Relaxed structures: Cmmm BiTi8O7(010) on Fm-3m TiN(100)

2 cells of BiTi8O7(010) on 5 of TiN(100), with [001] along [011]; the film is strained by −0.6% and −4.0% in the plane and +2.1% along its normal. The learned potential PET-MAD placed the film on the substrate, for up to three pairs of terminations. DFT then relaxed up to 6 Å on each side of the interface, with the rest of the substrate held and the rest of the film rigid, and the same atoms of each slab alone.

The strained slab of Cmmm BiTi8O7(010) alone (4 Bi, 28 O and 32 Ti atoms), relaxed in r2SCAN+rVV10:
64
Lattice="2.9929 0 0 0 14.9645 0 0 0 28.8" pbc="T T F"
Bi 0.004 0.002 6.893
Bi 0.004 7.485 6.893
O 0.004 3.744 6.987
O 0.004 11.226 6.987
Ti 1.5 2.42 7.336
Ti 1.5 5.068 7.335
Ti 1.5 9.902 7.336
Ti 1.5 12.55 7.335
O 1.5 2.463 9.247
O 1.5 5.029 9.246
O 1.5 9.946 9.247
O 1.5 12.511 9.246
Ti 0.004 1.391 10.101
Ti 0.004 6.102 10.098
Ti 0.004 8.873 10.101
Ti 0.004 13.584 10.098
O 1.5 0.005 10.202
O 1.5 7.487 10.202
Ti 1.5 3.747 10.731
Ti 1.5 11.229 10.731
Ti 1.5 0.002 12.238
Ti 1.5 7.484 12.238
O 1.5 3.746 12.685
O 1.5 11.229 12.685
Ti 0.004 2.339 12.823
Ti 0.004 5.155 12.828
Ti 0.004 9.822 12.823
Ti 0.004 12.637 12.828
O 1.498 1.329 13.73
O 1.502 6.163 13.735
O 1.498 8.812 13.73
O 1.502 13.645 13.735
O 0.004 0.005 15.748
Ti 1.497 1.303 15.745
Bi 0.003 3.747 15.749
O 0.004 7.488 15.748
Ti 1.497 8.785 15.745
Bi 0.003 11.229 15.749
Ti 1.503 6.19 15.754
Ti 1.503 13.673 15.754
O 1.504 1.344 17.753
O 1.504 6.158 17.758
O 1.504 8.826 17.753
O 1.504 13.64 17.758
Ti 0.008 2.356 18.681
Ti 0.007 5.142 18.685
Ti 0.008 9.839 18.681
Ti 0.007 12.624 18.685
O 1.502 3.75 18.825
O 1.502 11.232 18.825
Ti 1.501 0.011 19.211
Ti 1.501 7.494 19.211
Ti 1.502 3.746 20.839
Ti 1.502 11.228 20.839
O 1.503 0.006 21.191
O 1.503 7.489 21.191
Ti 0.01 1.439 21.326
Ti 0.004 6.054 21.321
Ti 0.01 8.922 21.326
Ti 0.004 13.536 21.321
O 1.5 5.148 22.147
O 1.5 12.63 22.147
O 1.506 2.342 22.152
O 1.506 9.824 22.152

The interface (4 Bi, 30 N, 28 O and 62 Ti atoms), relaxed in r2SCAN+rVV10:
124
Lattice="2.9929 0 0 0 14.9645 0 0 0 43.2" pbc="T T F"
N 0.001 0 7.552
N 0.001 2.993 7.552
N 0.001 5.985 7.552
N 0.001 8.978 7.552
N 0.001 11.971 7.552
Ti 1.496 1.494 7.734
Ti 1.496 4.487 7.734
Ti 1.496 7.48 7.734
Ti 1.496 10.473 7.734
Ti 1.496 13.466 7.734
N 1.496 1.495 9.715
Ti 2.991 2.991 9.735
N 1.496 4.488 9.715
Ti 2.991 5.984 9.735
N 1.496 7.48 9.715
Ti 2.991 8.977 9.735
N 1.496 10.473 9.715
Ti 2.991 11.969 9.735
N 1.496 13.466 9.715
Ti 2.991 14.962 9.735
N 2.992 -0.001 11.845
Ti 1.494 1.496 11.815
N 2.992 2.992 11.845
Ti 1.494 4.489 11.815
N 2.992 5.984 11.845
Ti 1.494 7.482 11.815
N 2.992 8.977 11.845
Ti 1.494 10.475 11.815
N 2.992 11.97 11.845
Ti 1.494 13.468 11.815
N 1.495 1.489 13.912
N 1.495 4.489 13.909
N 1.495 7.481 13.909
N 1.495 10.481 13.911
Ti 2.991 2.987 13.958
Ti 2.991 5.985 13.958
Ti 2.991 8.983 13.958
Ti 2.991 11.974 13.985
N 1.495 13.468 13.956
Ti 2.991 14.961 13.985
Ti 1.495 1.497 16.022
N 2.991 2.998 16.049
Ti 1.495 4.495 16.008
N 2.991 5.986 16.046
Ti 1.495 7.477 16.008
N 2.991 8.974 16.049
Ti 1.495 10.474 16.022
N 2.991 11.973 16.104
Ti 1.495 13.468 16.11
N 2.991 14.963 16.104
Ti 2.992 5.986 18.035
N 1.495 1.553 18.071
Ti 2.992 3.01 18.097
Ti 2.992 8.962 18.097
N 1.495 10.42 18.072
Ti 2.991 0.077 18.169
N 1.495 4.542 18.166
N 1.495 7.43 18.167
Ti 2.991 11.895 18.169
N 1.495 13.468 18.353
O 2.992 3.382 20.111
O 2.992 8.593 20.111
O 2.992 0.769 20.185
O 2.992 11.206 20.185
O 2.992 5.987 20.611
Ti 1.495 4.545 20.774
Ti 1.495 7.43 20.773
Ti 1.495 12.099 21.084
Ti 1.495 14.841 21.084
O 2.992 13.47 21.175
Ti 2.992 2.186 21.585
Ti 2.992 9.789 21.585
Ti 2.992 5.988 22.834
Ti 2.992 13.47 23.144
O 2.992 2.278 23.562
Ti 1.496 3.697 23.606
Ti 1.495 8.28 23.605
O 2.992 9.698 23.563
Ti 1.496 0.895 23.707
Ti 1.496 11.082 23.709
O 2.992 4.722 24.438
O 2.992 7.254 24.436
O 2.992 12.147 24.569
O 2.992 14.794 24.565
Bi 1.495 2.248 26.536
Ti 0.003 4.692 26.541
O 1.496 5.989 26.535
Ti 2.99 7.286 26.532
Bi 1.495 9.73 26.536
Ti 0.003 12.174 26.541
O 1.496 13.471 26.535
Ti 2.99 14.769 26.532
O 0 4.666 28.556
O 2.991 7.314 28.552
O 0 12.148 28.556
O 2.991 14.796 28.552
Ti 1.495 0.844 29.456
Ti 1.496 3.652 29.462
Ti 1.495 8.326 29.456
Ti 1.496 11.134 29.462
O 2.992 2.248 29.599
O 2.992 9.73 29.599
Ti 2.992 5.992 30.047
Ti 2.992 13.474 30.047
Ti 2.992 2.238 31.576
Ti 2.992 9.72 31.576
O 2.99 5.984 32.04
O 2.99 13.466 32.04
Ti 1.495 4.596 32.145
Ti 1.496 7.37 32.15
Ti 1.495 12.079 32.145
Ti 1.496 14.852 32.15
O 0.001 0.918 33.07
O 2.99 3.565 33.064
O 0.001 8.4 33.07
O 2.99 11.047 33.064
Ti 2.992 0.897 34.957
Ti 2.989 3.571 34.951
Ti 2.992 8.379 34.957
Ti 2.989 11.053 34.951
O 1.493 2.235 35.258
O 1.493 9.718 35.258
Bi 1.499 5.975 35.635
Bi 1.499 13.457 35.635

The strained slab of Cmmm BiTi8O7(010) alone (4 Bi, 28 O and 32 Ti atoms), relaxed in r2SCAN+rVV10:
64
Lattice="2.9929 0 0 0 14.9645 0 0 0 28.8" pbc="T T F"
O 2.991 0.896 6.694
O 2.991 3.614 6.688
O 2.991 8.378 6.694
O 2.991 11.096 6.688
Ti 1.495 4.559 7.482
O 2.992 5.995 7.521
Ti 1.495 7.431 7.486
Ti 1.495 12.041 7.483
O 2.992 13.477 7.521
Ti 1.495 14.913 7.486
Ti 2.991 2.258 8.027
Ti 2.991 9.739 8.027
Ti 2.991 5.988 9.55
Ti 2.991 13.47 9.55
O 2.991 2.251 10.025
O 2.991 9.733 10.025
Ti 1.495 0.856 10.151
Ti 1.495 3.646 10.154
Ti 1.495 8.338 10.151
Ti 1.495 11.128 10.154
O 2.991 4.687 11.04
O 2.991 7.294 11.034
O 2.991 12.169 11.04
O 2.991 14.777 11.034
Ti 2.988 7.289 13.049
Ti 2.988 14.772 13.049
Bi 1.494 2.251 13.052
Ti 0.001 4.695 13.057
O 1.494 5.992 13.051
Bi 1.494 9.733 13.052
Ti 0.001 12.177 13.057
O 1.494 13.474 13.051
O 2.991 4.669 15.072
O 2.989 7.317 15.068
O 2.991 12.151 15.072
O 2.989 14.799 15.068
Ti 1.493 0.847 15.972
Ti 1.494 3.655 15.978
Ti 1.493 8.329 15.972
Ti 1.494 11.137 15.978
O 2.99 2.251 16.115
O 2.99 9.733 16.115
Ti 2.99 5.994 16.563
Ti 2.99 13.477 16.563
Ti 2.99 2.241 18.093
Ti 2.99 9.723 18.093
O 2.989 5.987 18.556
O 2.989 13.469 18.556
Ti 1.493 4.599 18.661
Ti 1.494 7.373 18.666
Ti 1.493 12.082 18.661
Ti 1.494 14.855 18.666
O 2.992 0.921 19.586
O 2.988 3.568 19.58
O 2.992 8.403 19.586
O 2.988 11.05 19.58
Ti 2.99 0.9 21.473
Ti 2.987 3.573 21.467
Ti 2.99 8.382 21.473
Ti 2.987 11.056 21.467
O 1.492 2.238 21.774
O 1.492 9.721 21.774
Bi 1.497 5.978 22.151
Bi 1.497 13.46 22.151
